Relaxed structures from a DFT study of these cases:
- tetrakis(dimethylamido)hafnium adsorbed on a full inhibitor layer of butanethiol (bound by BuSH → C4H9S* + H*; 5.1 per nm²) on bare C54-TiSi2(001)
- the reaction Hf(NMe2)4 → C8H23HfN4* + H* (by C-H scission; Hf(NMe2)4 = tetrakis(dimethylamido)hafnium) at a full inhibitor layer of butanethiol (bound by BuSH → C4H9S* + H*; 5.1 per nm²) on bare C54-TiSi2(001)
- the reaction Hf(NMe2)4 → Hf(NMe2)3* + NMe2* (Hf(NMe2)4 = tetrakis(dimethylamido)hafnium) at a full inhibitor layer of butanethiol (bound by BuSH → C4H9S* + H*; 5.1 per nm²) on bare C54-TiSi2(001)
- the reaction [C4H9S]* + Hf(NMe2)4 → NMe2* + [C4H9S]Hf(NMe2)3 (Hf(NMe2)4 = tetrakis(dimethylamido)hafnium) at a full inhibitor layer of butanethiol (bound by BuSH → C4H9S* + H*; 5.1 per nm²) on bare C54-TiSi2(001)
- tetrakis(dimethylamido)hafnium adsorbed on a full inhibitor layer of butanethiol (bound by BuSH → C4H9S* + H*; 5.1 per nm²), less one molecule per cell, on bare C54-TiSi2(001)
- the reaction [C4H9S]* + Hf(NMe2)4 → NMe2* + [C4H9S]Hf(NMe2)3 (Hf(NMe2)4 = tetrakis(dimethylamido)hafnium) at a full inhibitor layer of butanethiol (bound by BuSH → C4H9S* + H*; 5.1 per nm²), less one molecule per cell, on bare C54-TiSi2(001)
- the reaction Hf(NMe2)4 → C8H23HfN4* + H* (by C-H scission; Hf(NMe2)4 = tetrakis(dimethylamido)hafnium) at a full inhibitor layer of butanethiol (bound by BuSH → C4H9S* + H*; 5.1 per nm²), less one molecule per cell, on bare C54-TiSi2(001)

They can include metastable forms and reference structures, such as a clean host or a free molecule. Learned potentials proposed many of the starting structures, and made any amorphous part.

A slab (C40H104HfN4S8Si64Ti32), relaxed in r2SCAN+rVV10 with the first 48 atoms held:
253
Lattice="12.5473 0 0 -1.763 12.492 0 0 0 32.5" pbc="T T F"
Si 4.962 0.254 6
Ti 2.242 0.781 6
Si 12.07 1.307 6
Si 9.447 1.816 6
Ti 6.727 2.342 6
Si 4.008 2.869 6
Si 1.384 3.377 6
Ti 11.212 3.904 6
Si 8.493 4.43 6
Si 5.869 4.939 6
Ti 3.15 5.465 6
Si 0.43 5.992 6
Si 10.354 6.5 6
Ti 7.634 7.027 6
Si 4.915 7.553 6
Si 2.292 8.062 6
Ti -0.428 8.588 6
Si 9.4 9.115 6
Si 6.776 9.623 6
Ti 4.057 10.15 6
Si 1.338 10.676 6
Si -1.286 11.184 6
Ti 8.542 11.711 6
Si 5.822 12.238 6
Ti 0 0 8.127
Si 9.828 0.527 8.127
Si 7.204 1.035 8.127
Ti 4.485 1.562 8.127
Si 1.765 2.088 8.127
Si 11.689 2.596 8.127
Ti 8.97 3.123 8.127
Si 6.25 3.65 8.127
Si 3.627 4.158 8.127
Ti 0.907 4.684 8.127
Si 10.735 5.211 8.127
Si 8.112 5.719 8.127
Ti 5.392 6.246 8.127
Si 2.673 6.773 8.127
Si 0.049 7.281 8.127
Ti 9.877 7.808 8.127
Si 7.158 8.334 8.127
Si 4.534 8.842 8.127
Ti 1.815 9.369 8.127
Si -0.905 9.896 8.127
Si 9.019 10.404 8.127
Ti 6.299 10.931 8.127
Si 3.58 11.457 8.127
Si 0.956 11.965 8.127
Si 0.004 3.636 10.24
Ti 3.587 7.796 10.231
Si 0.882 8.312 10.244
Si 5.28 9.807 10.241
Si 7.315 12.014 10.244
Si 3.585 0.5 10.26
Si 0.946 1.032 10.259
Ti 10.78 1.56 10.299
Si 8.046 2.114 10.263
Si 5.456 2.558 10.296
Ti 2.693 3.152 10.299
Si 9.901 4.203 10.262
Ti 7.192 4.687 10.285
Si 4.478 5.184 10.292
Si 1.826 5.71 10.261
Ti -0.861 6.238 10.289
Si 8.889 6.822 10.311
Si 6.308 7.285 10.264
Si 10.764 8.862 10.255
Ti 8.05 9.415 10.317
Si 2.794 10.417 10.324
Ti 0.021 10.942 10.329
Si 9.859 11.394 10.282
Ti 4.576 12.44 10.405
Si 6.478 10.842 12.096
Si 11.484 0.162 12.307
Si 3.139 1.697 12.26
Si 10.239 2.999 12.314
Si -0.413 4.758 12.309
Si 6.552 5.926 12.347
Si 3.859 6.46 12.326
Si 2.735 8.977 12.281
Si 0.365 9.431 12.34
Ti 0.455 2.319 12.441
Ti 1.225 6.943 12.442
Si 11.084 7.581 12.359
Ti 8.552 0.93 12.458
Si 7.73 3.399 12.468
Ti 4.925 3.764 12.468
Si 2.22 4.507 12.51
Ti 9.418 5.557 12.485
Si 8.475 8.131 12.508
Ti 10.353 10.059 12.482
Ti 2.277 11.679 12.486
Si -0.342 12.356 12.512
Ti 5.737 8.378 12.608
Si 5.796 1.168 12.658
H 5.925 4.985 13.528
H 7.096 0.967 13.579
H 5.536 2.423 13.625
H 10.612 6.565 13.569
H 8.757 6.926 13.565
H 4.607 7.215 13.555
H 7.301 8.51 13.587
Si 8.194 11.427 13.584
H 5.021 0.217 13.714
S 4.007 9.978 13.791
H 5.885 7.862 14.281
S 3.351 3.821 14.446
S 8.592 4.321 14.471
S 0.705 11.567 14.487
S -0.102 1.915 14.695
S 0.594 6.528 14.695
S 9.287 9.928 14.844
S 9.328 0.571 14.936
H 2.5 1.397 15.075
H 3.162 6.132 15.078
H 5.506 11.823 15.107
H 7.268 6.258 15.166
H 2.253 9.148 15.223
H 11.445 4.017 15.356
H 4.791 5.498 15.395
H 0.186 8.839 15.354
C 3.321 9.313 15.373
C 3.724 5.287 15.484
H 11.296 7.83 15.493
H 3.82 8.357 15.534
C 2.868 0.498 15.572
H 3.957 0.572 15.625
H 6.602 1.663 15.629
C 7.647 5.362 15.661
C -0.172 7.859 15.684
C -0.379 3.334 15.81
H 10.079 12.032 15.785
C 6.09 12.409 15.817
H 0.567 3.874 15.892
H 6.799 4.764 16.004
C 10.05 10.997 16.137
H -1.467 10.643 16.214
H 3.235 11.296 16.154
C 7.023 1.037 16.424
H 9.435 6.265 16.435
C 3.592 10.314 16.481
H 4.672 10.407 16.625
H 6.458 11.739 16.6
H 1.163 0.328 16.846
C 8.57 5.708 16.818
C 2.25 0.366 16.949
H 6.172 0.568 16.934
H 8.473 2.555 16.865
C 3.317 5.032 16.922
H 10.692 2.392 17.045
H 2.237 4.843 16.956
C 11.687 2.834 17.162
C 0.123 7.625 17.158
H 3.81 4.131 17.303
H 8.965 4.782 17.253
H 1.207 7.6 17.307
C 7.78 1.912 17.415
H 2.222 2.457 17.393
H -0.243 6.634 17.447
H 3.21 7.116 17.378
H 8.3 11.257 17.354
H 0.795 11.915 17.417
H -0.204 2.024 17.497
H 7.54 7.472 17.483
C 9.312 10.853 17.457
H 6.206 3.386 17.629
H 1.865 9.807 17.647
H -0.146 9.674 17.74
H 9.196 9.787 17.69
C 2.633 1.545 17.836
H 3.723 1.674 17.822
C 3.64 6.215 17.824
H 4.725 6.376 17.843
C 2.932 9.976 17.812
H 11.111 4.788 17.862
C 7.877 6.519 17.907
H 10.975 8.69 17.931
H 8.4 1.276 18.062
C -0.486 8.684 18.063
C 11.657 3.916 18.235
H 6.975 5.984 18.229
H 3.335 9.039 18.212
C 6.841 2.761 18.262
H 11.769 0.144 18.431
H 0.133 4.257 18.434
H 5.671 9.356 18.414
H 2.699 12.031 18.473
H -1.456 11.273 18.588
C 10.035 11.555 18.603
H 9.698 7.279 18.808
C 3.122 11.091 18.833
H 6.176 2.134 18.864
H 7.389 3.422 18.94
H 7.354 9.364 18.964
H 4.184 11.265 19.021
C 8.788 6.753 19.105
H 6.38 10.83 19.108
H 2.013 5.89 19.213
C 3.098 6.029 19.234
C 6.352 9.741 19.181
H 1.06 1.333 19.316
C 2.149 1.4 19.273
H 9.969 3.14 19.35
C 11.013 3.423 19.525
H 9.093 5.8 19.548
C -0.136 8.473 19.529
H 2.55 0.491 19.732
H 3.536 5.145 19.708
H 0.949 8.486 19.672
H 5.784 7.342 19.807
H 2.65 10.85 19.787
H 2.455 2.251 19.887
H 11.531 2.539 19.91
H 3.315 6.892 19.869
H 8.296 7.338 19.888
H -0.499 7.503 19.883
C 9.453 11.237 19.974
H 8.424 11.592 20.074
H 8.576 1.02 20.233
H -0.57 9.248 20.167
H 9.447 10.156 20.154
H 11.027 4.186 20.308
H 6.972 0.302 20.445
N 5.927 9.324 20.511
C 5.711 8.013 20.655
H 10.041 11.703 20.769
C 7.81 0.773 20.98
H 7.432 1.72 21.393
H 5.475 7.617 21.635
H 2.031 9.769 21.674
H 2.127 12.265 21.749
N 6.566 12.39 22.015
H 10.254 0.763 22.052
Hf 5.593 10.635 22.167
H 3.379 8.85 22.348
H 5.275 0.542 22.545
C 2.78 9.76 22.478
N 3.62 10.943 22.452
C 2.853 12.163 22.568
C 9.433 0.495 22.731
H 8.103 9.707 22.661
H 9.123 1.415 23.247
H 2.241 9.667 23.432
H 7.854 8.158 23.471
H 2.289 12.193 23.511
H 8.059 12.295 23.481
C 7.691 9.241 23.568
N 6.283 9.565 23.72
H 8.289 9.601 24.417
H 5.763 7.863 24.858
C 5.686 8.96 24.887
H 4.63 9.227 24.951
H 6.177 9.295 25.811

A slab (C40H104HfN4S8Si64Ti32, net moment 0.9 μB), relaxed in r2SCAN+rVV10 with the first 48 atoms held:
253
Lattice="12.5473 0 0 -1.763 12.492 0 0 0 32.5" pbc="T T F"
Si 4.962 0.254 6
Ti 2.242 0.781 6
Si 12.07 1.307 6
Si 9.447 1.816 6
Ti 6.727 2.342 6
Si 4.008 2.869 6
Si 1.384 3.377 6
Ti 11.212 3.904 6
Si 8.493 4.43 6
Si 5.869 4.939 6
Ti 3.15 5.465 6
Si 0.43 5.992 6
Si 10.354 6.5 6
Ti 7.634 7.027 6
Si 4.915 7.553 6
Si 2.292 8.062 6
Ti -0.428 8.588 6
Si 9.4 9.115 6
Si 6.776 9.623 6
Ti 4.057 10.15 6
Si 1.338 10.676 6
Si -1.286 11.184 6
Ti 8.542 11.711 6
Si 5.822 12.238 6
Ti 0 0 8.127
Si 9.828 0.527 8.127
Si 7.204 1.035 8.127
Ti 4.485 1.562 8.127
Si 1.765 2.088 8.127
Si 11.689 2.596 8.127
Ti 8.97 3.123 8.127
Si 6.25 3.65 8.127
Si 3.627 4.158 8.127
Ti 0.907 4.684 8.127
Si 10.735 5.211 8.127
Si 8.112 5.719 8.127
Ti 5.392 6.246 8.127
Si 2.673 6.773 8.127
Si 0.049 7.281 8.127
Ti 9.877 7.808 8.127
Si 7.158 8.334 8.127
Si 4.534 8.842 8.127
Ti 1.815 9.369 8.127
Si -0.905 9.896 8.127
Si 9.019 10.404 8.127
Ti 6.299 10.931 8.127
Si 3.58 11.457 8.127
Si 0.956 11.965 8.127
Si 0.004 3.636 10.24
Ti 3.588 7.796 10.231
Si 0.883 8.312 10.244
Si 5.28 9.809 10.243
Si 7.314 12.014 10.245
Si 3.584 0.5 10.259
Si 0.946 1.033 10.26
Ti 10.78 1.56 10.299
Si 8.046 2.113 10.263
Si 5.456 2.558 10.296
Ti 2.694 3.152 10.298
Si 9.902 4.202 10.262
Ti 7.192 4.686 10.285
Si 4.478 5.185 10.293
Si 1.826 5.71 10.262
Ti -0.861 6.238 10.288
Si 8.889 6.821 10.31
Si 6.309 7.284 10.263
Si 10.765 8.861 10.255
Ti 8.051 9.414 10.317
Si 2.794 10.417 10.325
Ti 0.021 10.942 10.329
Si 9.859 11.394 10.283
Ti 4.575 12.441 10.404
Si 6.486 10.84 12.098
Si 11.483 0.162 12.308
Si 3.137 1.697 12.259
Si 10.241 2.997 12.314
Si -0.412 4.759 12.309
Si 6.553 5.926 12.346
Si 3.86 6.462 12.327
Si 2.736 8.976 12.282
Si 0.365 9.429 12.34
Ti 0.454 2.319 12.442
Ti 1.225 6.942 12.443
Si 11.084 7.58 12.36
Ti 8.551 0.93 12.459
Si 7.731 3.399 12.47
Ti 4.926 3.764 12.468
Si 2.222 4.507 12.51
Ti 9.419 5.556 12.484
Si 8.473 8.127 12.508
Ti 10.352 10.057 12.482
Ti 2.276 11.679 12.486
Si -0.343 12.356 12.514
Ti 5.738 8.378 12.604
Si 5.796 1.167 12.659
H 5.925 4.987 13.528
H 7.095 0.966 13.58
H 5.537 2.423 13.623
H 10.612 6.563 13.568
H 8.758 6.925 13.566
H 4.62 7.216 13.558
H 7.298 8.507 13.588
Si 8.194 11.434 13.595
H 5.019 0.217 13.715
S 4.006 9.976 13.792
H 5.879 7.851 14.273
S 3.35 3.82 14.442
S 8.596 4.319 14.466
S 0.701 11.566 14.484
S -0.105 1.914 14.694
S 0.591 6.521 14.69
S 9.281 9.928 14.843
S 9.323 0.576 14.939
H 2.495 1.394 15.084
H 3.167 6.13 15.084
H 5.506 11.82 15.114
H 7.282 6.257 15.176
H 2.25 9.154 15.226
H 11.46 4.023 15.366
H 4.793 5.488 15.401
H 0.182 8.831 15.352
C 3.319 9.311 15.375
C 3.725 5.282 15.487
H 11.294 7.818 15.498
H 3.811 8.351 15.533
C 2.864 0.494 15.577
H 3.953 0.566 15.629
H 6.59 1.658 15.631
C 7.66 5.357 15.665
C -0.173 7.85 15.685
C -0.374 3.327 15.819
H 10.073 12.026 15.799
C 6.087 12.41 15.822
H 0.578 3.856 15.91
H 6.811 4.76 16.009
C 10.045 10.99 16.145
H -1.473 10.634 16.218
H 3.253 11.293 16.158
C 7.016 1.035 16.427
H 9.461 6.238 16.434
C 3.601 10.308 16.484
H 4.682 10.39 16.628
H 6.459 11.744 16.607
C 8.59 5.692 16.819
H 1.161 0.31 16.853
H 6.168 0.562 16.938
H 8.456 2.562 16.868
C 3.316 5.021 16.924
C 2.248 0.352 16.954
H 10.676 2.398 17.039
H 2.235 4.837 16.955
C 11.679 2.822 17.164
C 0.129 7.617 17.156
H 3.803 4.114 17.298
H 8.975 4.762 17.253
H 1.214 7.594 17.301
C 7.766 1.916 17.418
H 2.215 2.441 17.415
H -0.235 6.626 17.448
H 3.221 7.102 17.401
H 8.292 11.234 17.364
H 0.799 11.899 17.416
H -0.228 1.995 17.492
H 7.593 7.473 17.489
C 9.306 10.835 17.463
H 6.178 3.376 17.63
H -0.142 9.667 17.735
H 1.872 9.817 17.657
H 9.195 9.769 17.693
C 2.629 1.526 17.849
H 3.719 1.656 17.835
C 3.646 6.193 17.837
C 2.941 9.977 17.817
H 11.138 4.778 17.886
H 4.732 6.349 17.86
C 7.91 6.511 17.909
H 10.982 8.68 17.937
H 8.388 1.285 18.067
C -0.478 8.677 18.063
H 6.995 5.996 18.225
H 3.339 9.038 18.217
C 6.821 2.759 18.264
C 11.664 3.89 18.25
H 11.759 0.125 18.441
H 0.146 4.208 18.459
H 5.655 9.3 18.462
H 2.721 12.032 18.48
H -1.463 11.256 18.598
C 10.027 11.537 18.612
H 9.746 7.221 18.818
C 3.15 11.092 18.833
H 6.165 2.128 18.87
H 7.363 3.428 18.938
H 7.349 9.297 18.979
H 4.215 11.263 19
C 8.82 6.721 19.112
H 6.395 10.773 19.119
H 2.018 5.858 19.222
C 3.103 5.995 19.245
C 6.354 9.686 19.215
H 1.058 1.305 19.331
C 2.148 1.367 19.285
H 9.953 3.14 19.347
C 11.003 3.392 19.529
C -0.119 8.471 19.527
H 9.096 5.76 19.557
H 2.545 0.451 19.733
H 3.54 5.106 19.709
H 0.967 8.487 19.664
H 2.697 10.853 19.797
H 2.459 2.209 19.908
H 11.496 2.488 19.9
H 3.324 6.849 19.889
H 5.8 7.289 19.884
H 8.339 7.319 19.89
H -0.479 7.503 19.887
C 9.443 11.215 19.981
H 8.413 11.567 20.08
H 8.595 1.004 20.236
H -0.551 9.248 20.164
H 9.439 10.135 20.161
H 11.034 4.139 20.326
H 6.988 0.282 20.42
N 5.949 9.301 20.557
C 5.748 7.968 20.727
H 10.028 11.684 20.777
C 7.814 0.756 20.969
H 7.427 1.704 21.372
H 5.537 7.584 21.718
H 1.996 9.804 21.656
H 2.168 12.283 21.815
N 6.552 12.378 22.015
H 10.238 0.756 22.088
Hf 5.604 10.603 22.181
H 3.329 8.818 22.262
C 2.756 9.734 22.448
N 3.624 10.896 22.473
C 2.884 12.127 22.636
H 5.325 0.491 22.659
H 8.127 9.645 22.723
C 9.402 0.491 22.75
H 9.081 1.413 23.254
H 2.224 9.606 23.402
H 8.013 12.296 23.513
H 7.85 8.149 23.618
H 2.309 12.128 23.573
C 7.703 9.238 23.651
N 6.3 9.592 23.776
H 8.3 9.635 24.484
H 5.752 7.96 25
C 5.689 9.058 24.969
H 4.636 9.34 25.011
H 6.178 9.436 25.877

A slab (C36H94HfN4S7Si64Ti32), relaxed in r2SCAN+rVV10 with the first 48 atoms held:
238
Lattice="12.5473 0 0 -1.763 12.492 0 0 0 32.5" pbc="T T F"
Si 4.962 0.254 6
Ti 2.242 0.781 6
Si 12.07 1.307 6
Si 9.447 1.816 6
Ti 6.727 2.342 6
Si 4.008 2.869 6
Si 1.384 3.377 6
Ti 11.212 3.904 6
Si 8.493 4.43 6
Si 5.869 4.939 6
Ti 3.15 5.465 6
Si 0.43 5.992 6
Si 10.354 6.5 6
Ti 7.634 7.027 6
Si 4.915 7.553 6
Si 2.292 8.062 6
Ti -0.428 8.588 6
Si 9.4 9.115 6
Si 6.776 9.623 6
Ti 4.057 10.15 6
Si 1.338 10.676 6
Si -1.286 11.184 6
Ti 8.542 11.711 6
Si 5.822 12.238 6
Ti 0 0 8.127
Si 9.828 0.527 8.127
Si 7.204 1.035 8.127
Ti 4.485 1.562 8.127
Si 1.765 2.088 8.127
Si 11.689 2.596 8.127
Ti 8.97 3.123 8.127
Si 6.25 3.65 8.127
Si 3.627 4.158 8.127
Ti 0.907 4.684 8.127
Si 10.735 5.211 8.127
Si 8.112 5.719 8.127
Ti 5.392 6.246 8.127
Si 2.673 6.773 8.127
Si 0.049 7.281 8.127
Ti 9.877 7.808 8.127
Si 7.158 8.334 8.127
Si 4.534 8.842 8.127
Ti 1.815 9.369 8.127
Si -0.905 9.896 8.127
Si 9.019 10.404 8.127
Ti 6.299 10.931 8.127
Si 3.58 11.457 8.127
Si 0.956 11.965 8.127
Si -0.002 3.645 10.247
Si 6.299 7.261 10.238
Ti 3.586 7.801 10.234
Si 3.582 0.515 10.256
Si 0.93 1.042 10.255
Ti 10.777 1.561 10.316
Si 8.048 2.093 10.262
Si 5.452 2.576 10.295
Ti 2.688 3.171 10.299
Si 9.928 4.136 10.281
Ti 7.222 4.653 10.266
Si 4.494 5.185 10.307
Si 1.82 5.739 10.279
Ti 11.66 6.254 10.307
Si 8.93 6.767 10.274
Si 0.867 8.309 10.25
Si 10.757 8.865 10.274
Ti 8.093 9.335 10.253
Si 5.334 9.917 10.278
Si 2.775 10.418 10.313
Ti 0.008 10.939 10.346
Si 9.849 11.411 10.263
Si 7.212 11.991 10.279
Ti 6.285 0.007 10.364
Si 7.145 10.606 12.177
Si 11.499 0.183 12.302
Si 3.157 1.718 12.256
Si -0.413 4.785 12.296
Si 6.771 5.982 12.301
Si 3.878 6.504 12.343
Si 2.736 9.007 12.29
Si 0.269 9.388 12.33
Ti 8.543 0.862 12.439
Ti 0.479 2.326 12.421
Si 7.722 3.331 12.411
Si 10.935 7.565 12.425
Ti 5.714 8.504 12.366
Ti 2.307 11.715 12.449
Si 10.31 2.911 12.473
Ti 4.944 3.777 12.475
Si 2.229 4.546 12.503
Ti 9.439 5.449 12.464
Ti 1.217 6.974 12.502
Si 8.358 8.056 12.464
Ti 10.149 10.085 12.465
Si -0.316 12.391 12.523
Si 5.904 1.19 12.703
H 5.969 5.177 13.443
H 4.72 7.257 13.505
H 10.534 6.539 13.635
H 7.238 8.526 13.622
S 4.142 10.106 13.622
H 5.001 0.259 13.661
H 7.145 0.819 13.713
H 5.53 2.414 13.667
Si 8.232 11.769 13.865
S 3.3 3.8 14.428
S 0.721 11.584 14.435
S 11.724 2.203 14.502
S 8.509 4.35 14.487
S 0.768 6.738 14.811
S 9.346 10.202 14.912
H 2.893 1.38 15.034
H 7.086 6.27 15.037
H 11.501 4.527 15.063
H 3.368 6.117 15.054
H 0.557 9.117 15.24
H 3.621 8.479 15.328
C 3.776 9.56 15.344
H 4.876 5.264 15.448
C 3.787 5.21 15.495
H 3.155 12.302 15.534
C 2.88 0.451 15.607
C 11.976 3.671 15.555
H 0.501 3.873 15.597
C 7.675 5.553 15.614
H 2.843 10.044 15.638
H 10.717 12.087 15.571
H -0.865 8.208 15.748
H 9.43 6.771 15.773
C 0.233 8.211 15.752
H 5.822 9.371 15.973
H 5.22 11.014 16.002
C 10.269 11.251 16.111
H 4.863 2.247 16.151
H 6.996 4.974 16.248
C 4.945 9.977 16.229
C 4.223 0.202 16.282
H 2.058 0.51 16.328
H 6.926 0.925 16.45
C 8.724 6.266 16.445
H -1.474 10.61 16.476
H 7.544 8.015 16.835
H 8.677 12.487 16.837
C 4.867 1.443 16.895
H 10.309 3.342 16.867
C 11.398 3.455 16.944
H 2.218 5.066 16.947
C 3.313 5.064 16.929
H 9.304 5.528 17.007
H 2.355 11.916 17.046
H 1.865 8.166 17.138
H 3.594 7.149 17.211
C 0.771 8.17 17.174
C 9.365 11.729 17.231
C 6.3 1.149 17.319
H 3.645 4.109 17.349
H 11.78 2.518 17.366
H 11.496 5.556 17.395
C 8.128 7.286 17.407
H 9.864 8.555 17.509
H 0.478 7.228 17.649
H 0.605 10.284 17.569
H 8.747 10.899 17.591
C 4.642 9.86 17.72
H 4.284 1.791 17.754
H 6.745 1.991 17.847
C 3.843 6.233 17.753
H 4.939 6.198 17.781
C 11.749 4.607 17.881
H 6.338 0.289 17.994
H 0.054 0.595 18.027
H 0.288 4.627 18.028
H 4.315 8.845 17.957
C 0.312 9.337 18.041
H 3.801 10.518 17.969
H 7.431 6.788 18.091
H -0.781 9.343 18.091
C 9.217 8.001 18.194
H 2.074 2.483 18.319
H 6.848 3.995 18.392
H 6.676 9.526 18.375
H 6.206 11.224 18.368
C 10.161 12.307 18.396
C 5.851 10.212 18.578
H 2.667 0.109 18.682
H 9.842 7.287 18.737
H 10.804 11.525 18.816
H 8.812 8.711 18.919
H 10.396 1.188 19.079
H 5.249 4.351 19.05
H 9.961 4.554 19.107
H 2.19 6.334 19.15
C 11.047 4.506 19.227
C 3.282 6.319 19.166
C 6.291 4.174 19.326
C 2.143 2.592 19.415
H 1.965 9.329 19.449
C 11.018 0.382 19.479
C 0.873 9.262 19.454
H 8.297 2.428 19.568
H 2.371 3.639 19.628
H 5.618 10.148 19.643
H 11.277 3.558 19.721
H 3.619 7.229 19.671
C 2.781 0.328 19.756
H 1.139 2.381 19.819
H 6.686 5.109 19.758
H 3.593 5.474 19.785
H 11.345 5.314 19.9
H 0.604 8.312 19.926
H 8.584 12.103 19.868
N 3.137 1.711 19.988
H 0.488 10.066 20.083
H 1.822 0.07 20.233
N 6.396 3.066 20.247
H 1.777 12.141 20.152
H 11.59 0.784 20.317
H 4.207 12.458 20.375
C 7.777 2.716 20.497
H 8.34 3.56 20.926
H 7.847 1.879 21.195
Hf 4.742 2.271 21.151
C 4.193 12.156 21.433
H 3.643 11.203 21.487
H 5.237 11.955 21.714
N 5.36 0.696 22.26
N 4.033 3.785 22.299
H 5.739 5.003 22.274
H 4.205 5.893 22.313
H 2.095 4.633 22.404
H 2.15 2.864 22.473
C 4.727 4.997 22.682
C 2.667 3.774 22.788
C 5.371 0.363 23.664
H 4.799 5.093 23.775
H 2.628 3.821 23.886
H 3.034 11.94 23.87
H 6.394 0.194 24.031
H 4.934 1.175 24.247
